Relaxed structures from a DFT study of SiH3I adsorbed on Si-terminated TaSi2(10-12)

They can include metastable forms and reference structures, such as a clean host or a free molecule. Learned potentials proposed many of the starting structures, and made any amorphous part.

A slab (H3ISi61Ta27), relaxed in rev-vdW-DF2 with the first 45 atoms held:
92
Lattice="14.3049 0 0 -4.6427 10.6756 0 0 0 25" pbc="T T F"
Si 10.787 1.638 6
Si 6.519 2.264 6.038
Si -0.298 5.197 6
Si 9.74 5.822 6.038
Si 2.923 8.755 6
Si -1.344 9.381 6.038
Si 13.721 0.529 6.488
Si 2.636 4.087 6.488
Si 5.857 7.646 6.488
Ta 8.317 0.564 6.88
Si 4.068 1.101 6.86
Ta 11.538 4.123 6.88
Si 7.289 4.66 6.86
Ta 0.454 7.681 6.88
Si 10.509 8.218 6.86
Ta 0.257 3.004 7.31
Ta 3.478 6.563 7.31
Ta 6.698 10.121 7.31
Ta 1.67 0.107 7.74
Ta 4.891 3.665 7.74
Ta 8.112 7.224 7.74
Si 9.069 3.049 7.759
Si -2.015 6.607 7.759
Si 1.205 10.166 7.759
Si 12.182 1.921 8.132
Si 1.098 5.48 8.132
Si 4.319 9.038 8.132
Si 6.761 2.045 8.581
Si 2.493 2.671 8.62
Si 9.981 5.604 8.581
Si 5.714 6.229 8.62
Si -1.103 9.162 8.581
Si 8.935 9.788 8.62
Si 9.695 0.936 9.069
Si -1.389 4.494 9.069
Si 1.831 8.053 9.069
Si 0.042 1.508 9.442
Si 3.263 5.067 9.442
Si 6.483 8.625 9.442
Ta 4.291 0.971 9.461
Ta 7.512 4.53 9.461
Ta 10.733 8.088 9.461
Ta 10.536 3.411 9.891
Ta -0.548 6.97 9.891
Ta 2.672 10.528 9.891
Ta 11.949 0.512 10.301
Si 5.062 3.444 10.331
Ta 0.859 4.076 10.298
Si 8.262 6.996 10.313
Ta 4.086 7.629 10.303
Si -2.82 10.554 10.313
Si 8.17 2.331 10.707
Si 11.397 5.884 10.694
Si 0.315 9.444 10.697
Si 2.683 2.439 11.203
Si 12.779 3.084 11.169
Si 1.689 6.647 11.175
Si 4.911 10.199 11.176
Si 5.92 6.002 11.262
Si 9.143 9.573 11.26
Si 5.64 1.364 11.741
Si 8.861 4.91 11.724
Si -2.215 8.474 11.712
Ta 0.284 1.407 12.021
Ta 3.491 4.961 12.015
Ta 6.727 8.527 12.019
Si 10.416 1.91 12.19
Si -0.681 5.481 12.204
Si 2.534 9.039 12.203
Ta 3.319 0.226 12.391
Ta 9.767 7.344 12.388
Ta 6.534 3.789 12.459
Ta 7.917 0.902 12.838
Ta 11.137 4.469 12.834
Ta 0.047 8.03 12.84
Si 12.213 0.258 12.944
Si 1.134 3.809 12.937
Si 4.334 7.361 12.945
Si 4.025 2.673 13.208
Si 7.392 6.263 13.225
Si -3.704 9.782 13.24
Si 12.767 2.641 13.568
Si 8.919 3.276 13.6
Si 1.647 6.177 13.574
Si -2.215 6.87 13.617
Si 4.873 9.719 13.577
Si 1.01 10.415 13.624
I 6.104 3.449 15.832
H 3.388 5.265 15.906
H 5.444 6.628 15.87
Si 4.755 5.45 16.464
H 4.74 5.499 17.95

A slab (H3ISi61Ta27), relaxed in rev-vdW-DF2 with the first 45 atoms held:
92
Lattice="14.3049 0 0 -4.6427 10.6756 0 0 0 25" pbc="T T F"
Si 10.787 1.638 6
Si 6.519 2.264 6.038
Si -0.298 5.197 6
Si 9.74 5.822 6.038
Si 2.923 8.755 6
Si -1.344 9.381 6.038
Si 13.721 0.529 6.488
Si 2.636 4.087 6.488
Si 5.857 7.646 6.488
Ta 8.317 0.564 6.88
Si 4.068 1.101 6.86
Ta 11.538 4.123 6.88
Si 7.289 4.66 6.86
Ta 0.454 7.681 6.88
Si 10.509 8.218 6.86
Ta 0.257 3.004 7.31
Ta 3.478 6.563 7.31
Ta 6.698 10.121 7.31
Ta 1.67 0.107 7.74
Ta 4.891 3.665 7.74
Ta 8.112 7.224 7.74
Si 9.069 3.049 7.759
Si -2.015 6.607 7.759
Si 1.205 10.166 7.759
Si 12.182 1.921 8.132
Si 1.098 5.48 8.132
Si 4.319 9.038 8.132
Si 6.761 2.045 8.581
Si 2.493 2.671 8.62
Si 9.981 5.604 8.581
Si 5.714 6.229 8.62
Si -1.103 9.162 8.581
Si 8.935 9.788 8.62
Si 9.695 0.936 9.069
Si -1.389 4.494 9.069
Si 1.831 8.053 9.069
Si 0.042 1.508 9.442
Si 3.263 5.067 9.442
Si 6.483 8.625 9.442
Ta 4.291 0.971 9.461
Ta 7.512 4.53 9.461
Ta 10.733 8.088 9.461
Ta 10.536 3.411 9.891
Ta -0.548 6.97 9.891
Ta 2.672 10.528 9.891
Ta 11.949 0.517 10.302
Si 5.044 3.443 10.307
Ta 0.863 4.078 10.307
Si 8.269 7.002 10.309
Ta 4.086 7.632 10.302
Si -2.816 10.57 10.306
Si 8.179 2.326 10.694
Si 11.402 5.878 10.729
Si 0.316 9.445 10.692
Si 12.773 3.095 11.174
Si 1.694 6.642 11.172
Si 9.148 9.582 11.249
Si 4.917 10.197 11.171
Si 2.707 2.467 11.256
Si 5.927 6.024 11.254
Si 5.647 1.365 11.715
Si 8.89 4.926 11.719
Si -2.2 8.499 11.677
Ta 0.295 1.41 12.016
Ta 3.513 4.973 12.024
Ta 6.736 8.528 12.022
Si 10.419 1.913 12.208
Si -0.68 5.491 12.24
Si 2.542 9.04 12.205
Ta 3.326 0.241 12.381
Ta 6.544 3.795 12.371
Ta 9.766 7.366 12.387
Ta 7.911 0.901 12.834
Ta 0.056 8.042 12.839
Si 12.225 0.239 12.946
Si 1.138 3.828 12.946
Ta 11.15 4.472 12.927
Si 4.358 7.374 12.944
Si 4.149 2.67 13.242
Si 7.383 6.228 13.235
Si -3.708 9.793 13.232
Si 12.809 2.605 13.544
Si 8.823 3.27 13.553
Si 1.682 6.211 13.576
Si -2.219 6.973 13.588
Si 4.885 9.742 13.571
Si 1.001 10.431 13.619
H 10.263 1.745 15.921
I 11.059 4.909 16.018
H 12.612 2.1 16.609
Si 11.196 2.523 16.781
H 10.789 2.526 18.212

A slab (H3ISi61Ta27), relaxed in rev-vdW-DF2 with the first 45 atoms held:
92
Lattice="14.3049 0 0 -4.6427 10.6756 0 0 0 25" pbc="T T F"
Si 10.787 1.638 6
Si 6.519 2.264 6.038
Si -0.298 5.197 6
Si 9.74 5.822 6.038
Si 2.923 8.755 6
Si -1.344 9.381 6.038
Si 13.721 0.529 6.488
Si 2.636 4.087 6.488
Si 5.857 7.646 6.488
Ta 8.317 0.564 6.88
Si 4.068 1.101 6.86
Ta 11.538 4.123 6.88
Si 7.289 4.66 6.86
Ta 0.454 7.681 6.88
Si 10.509 8.218 6.86
Ta 0.257 3.004 7.31
Ta 3.478 6.563 7.31
Ta 6.698 10.121 7.31
Ta 1.67 0.107 7.74
Ta 4.891 3.665 7.74
Ta 8.112 7.224 7.74
Si 9.069 3.049 7.759
Si -2.015 6.607 7.759
Si 1.205 10.166 7.759
Si 12.182 1.921 8.132
Si 1.098 5.48 8.132
Si 4.319 9.038 8.132
Si 6.761 2.045 8.581
Si 2.493 2.671 8.62
Si 9.981 5.604 8.581
Si 5.714 6.229 8.62
Si -1.103 9.162 8.581
Si 8.935 9.788 8.62
Si 9.695 0.936 9.069
Si -1.389 4.494 9.069
Si 1.831 8.053 9.069
Si 0.042 1.508 9.442
Si 3.263 5.067 9.442
Si 6.483 8.625 9.442
Ta 4.291 0.971 9.461
Ta 7.512 4.53 9.461
Ta 10.733 8.088 9.461
Ta 10.536 3.411 9.891
Ta -0.548 6.97 9.891
Ta 2.672 10.528 9.891
Ta 11.949 0.514 10.303
Si 5.047 3.442 10.313
Ta 0.864 4.071 10.294
Si 8.268 7.001 10.313
Ta 4.087 7.633 10.301
Si -2.818 10.559 10.313
Si 8.18 2.326 10.698
Si 11.399 5.885 10.697
Si 0.315 9.442 10.696
Si 12.776 3.085 11.173
Si 1.695 6.638 11.165
Si 4.914 10.202 11.175
Si 2.7 2.459 11.262
Si 5.92 6.017 11.259
Si 9.145 9.577 11.26
Si 5.651 1.358 11.712
Si 8.87 4.919 11.714
Si -2.216 8.478 11.715
Ta 0.286 1.411 12.019
Ta 3.505 4.969 12.031
Ta 6.73 8.528 12.023
Si 10.404 1.926 12.209
Si -0.68 5.482 12.217
Si 2.541 9.043 12.209
Ta 3.326 0.229 12.385
Ta 6.546 3.788 12.387
Ta 9.766 7.348 12.388
Ta 7.914 0.915 12.84
Ta 11.134 4.475 12.84
Ta 0.051 8.033 12.836
Si 12.214 0.261 12.946
Si 1.123 3.824 12.927
Si 4.349 7.383 12.943
Si 4.167 2.663 13.238
Si 7.375 6.226 13.238
Si -3.707 9.789 13.243
Si 12.754 2.637 13.574
Si 8.867 3.314 13.62
Si 1.694 6.223 13.571
Si -2.217 6.875 13.623
Si 4.896 9.757 13.578
Si 1.002 10.43 13.621
H 2.397 2.211 15.862
H 0.017 1.632 15.995
Si 1.144 2.354 16.651
I 0.561 4.757 16.708
H 1.322 1.895 18.054

A slab (H3ISi61Ta27), relaxed in rev-vdW-DF2 with the first 45 atoms held:
92
Lattice="14.3049 0 0 -4.6427 10.6756 0 0 0 25" pbc="T T F"
Si 10.787 1.638 6
Si 6.519 2.264 6.038
Si -0.298 5.197 6
Si 9.74 5.822 6.038
Si 2.923 8.755 6
Si -1.344 9.381 6.038
Si 13.721 0.529 6.488
Si 2.636 4.087 6.488
Si 5.857 7.646 6.488
Ta 8.317 0.564 6.88
Si 4.068 1.101 6.86
Ta 11.538 4.123 6.88
Si 7.289 4.66 6.86
Ta 0.454 7.681 6.88
Si 10.509 8.218 6.86
Ta 0.257 3.004 7.31
Ta 3.478 6.563 7.31
Ta 6.698 10.121 7.31
Ta 1.67 0.107 7.74
Ta 4.891 3.665 7.74
Ta 8.112 7.224 7.74
Si 9.069 3.049 7.759
Si -2.015 6.607 7.759
Si 1.205 10.166 7.759
Si 12.182 1.921 8.132
Si 1.098 5.48 8.132
Si 4.319 9.038 8.132
Si 6.761 2.045 8.581
Si 2.493 2.671 8.62
Si 9.981 5.604 8.581
Si 5.714 6.229 8.62
Si -1.103 9.162 8.581
Si 8.935 9.788 8.62
Si 9.695 0.936 9.069
Si -1.389 4.494 9.069
Si 1.831 8.053 9.069
Si 0.042 1.508 9.442
Si 3.263 5.067 9.442
Si 6.483 8.625 9.442
Ta 4.291 0.971 9.461
Ta 7.512 4.53 9.461
Ta 10.733 8.088 9.461
Ta 10.536 3.411 9.891
Ta -0.548 6.97 9.891
Ta 2.672 10.528 9.891
Ta 11.95 0.516 10.302
Si 5.047 3.452 10.307
Ta 0.864 4.077 10.303
Si 8.264 7.001 10.306
Ta 4.083 7.637 10.307
Si -2.816 10.561 10.308
Si 8.18 2.328 10.693
Si 11.399 5.884 10.695
Si 0.319 9.438 10.73
Si 2.706 2.463 11.247
Si 12.78 3.081 11.173
Si 1.689 6.656 11.177
Si 4.915 10.2 11.167
Si 5.927 6.024 11.255
Si 9.146 9.583 11.254
Si 5.662 1.379 11.682
Si 8.868 4.923 11.716
Si -2.194 8.483 11.715
Ta 0.292 1.41 12.023
Ta 3.515 4.968 12.015
Ta 6.734 8.531 12.023
Si 10.405 1.923 12.206
Si -0.668 5.476 12.214
Si 2.541 9.049 12.24
Ta 3.326 0.248 12.383
Ta 6.546 3.798 12.382
Ta 9.761 7.354 12.369
Ta 7.916 0.923 12.839
Ta 11.132 4.46 12.836
Si 12.22 0.26 12.943
Si 1.143 3.785 12.948
Si 4.361 7.384 12.945
Ta 0.063 8.033 12.93
Si 4.154 2.675 13.232
Si 7.368 6.228 13.242
Si -3.696 9.786 13.232
Si 1.698 6.138 13.544
Si 12.75 2.629 13.575
Si 8.863 3.313 13.619
Si -2.272 6.834 13.558
Si 4.913 9.777 13.567
Si 0.996 10.517 13.595
H 2.955 9.155 15.915
I -0.17 8.233 16.04
H 2.696 6.758 16.458
Si 2.238 8.146 16.738
H 2.274 8.459 18.192

A slab (H3ISi61Ta27), relaxed in rev-vdW-DF2 with the first 45 atoms held:
92
Lattice="14.3049 0 0 -4.6427 10.6756 0 0 0 25" pbc="T T F"
Si 10.787 1.638 6
Si 6.519 2.264 6.038
Si -0.298 5.197 6
Si 9.74 5.822 6.038
Si 2.923 8.755 6
Si -1.344 9.381 6.038
Si 13.721 0.529 6.488
Si 2.636 4.087 6.488
Si 5.857 7.646 6.488
Ta 8.317 0.564 6.88
Si 4.068 1.101 6.86
Ta 11.538 4.123 6.88
Si 7.289 4.66 6.86
Ta 0.454 7.681 6.88
Si 10.509 8.218 6.86
Ta 0.257 3.004 7.31
Ta 3.478 6.563 7.31
Ta 6.698 10.121 7.31
Ta 1.67 0.107 7.74
Ta 4.891 3.665 7.74
Ta 8.112 7.224 7.74
Si 9.069 3.049 7.759
Si -2.015 6.607 7.759
Si 1.205 10.166 7.759
Si 12.182 1.921 8.132
Si 1.098 5.48 8.132
Si 4.319 9.038 8.132
Si 6.761 2.045 8.581
Si 2.493 2.671 8.62
Si 9.981 5.604 8.581
Si 5.714 6.229 8.62
Si -1.103 9.162 8.581
Si 8.935 9.788 8.62
Si 9.695 0.936 9.069
Si -1.389 4.494 9.069
Si 1.831 8.053 9.069
Si 0.042 1.508 9.442
Si 3.263 5.067 9.442
Si 6.483 8.625 9.442
Ta 4.291 0.971 9.461
Ta 7.512 4.53 9.461
Ta 10.733 8.088 9.461
Ta 10.536 3.411 9.891
Ta -0.548 6.97 9.891
Ta 2.672 10.528 9.891
Ta 11.949 0.516 10.302
Si 5.047 3.452 10.307
Ta 0.864 4.077 10.303
Si 8.264 7.001 10.306
Ta 4.083 7.636 10.305
Si -2.816 10.561 10.308
Si 8.18 2.328 10.693
Si 11.4 5.884 10.695
Si 0.318 9.438 10.727
Si 2.704 2.464 11.248
Si 12.78 3.081 11.173
Si 1.688 6.654 11.178
Si 4.915 10.2 11.17
Si 5.927 6.024 11.255
Si 9.146 9.582 11.253
Si 5.663 1.381 11.68
Si 8.869 4.922 11.715
Si -2.194 8.482 11.718
Ta 0.292 1.411 12.023
Ta 3.515 4.968 12.015
Ta 6.733 8.531 12.024
Si 10.405 1.922 12.206
Si -0.668 5.478 12.215
Si 2.54 9.048 12.236
Ta 3.325 0.249 12.381
Ta 6.547 3.798 12.382
Ta 9.762 7.354 12.37
Ta 7.916 0.922 12.839
Ta 11.132 4.461 12.836
Si 12.22 0.26 12.944
Si 1.141 3.792 12.947
Si 4.361 7.382 12.942
Ta 0.064 8.036 12.929
Si 4.156 2.674 13.231
Si 7.37 6.227 13.241
Si -3.698 9.788 13.232
Si 12.75 2.629 13.575
Si 8.863 3.313 13.618
Si 1.71 6.151 13.55
Si -2.271 6.833 13.565
Si 4.906 9.771 13.571
Si 0.993 10.519 13.59
H 3.046 8.234 15.912
I -0.197 8.223 16.019
Si 2.091 8.854 16.87
H 2.194 10.334 16.902
H 2.196 8.266 18.233
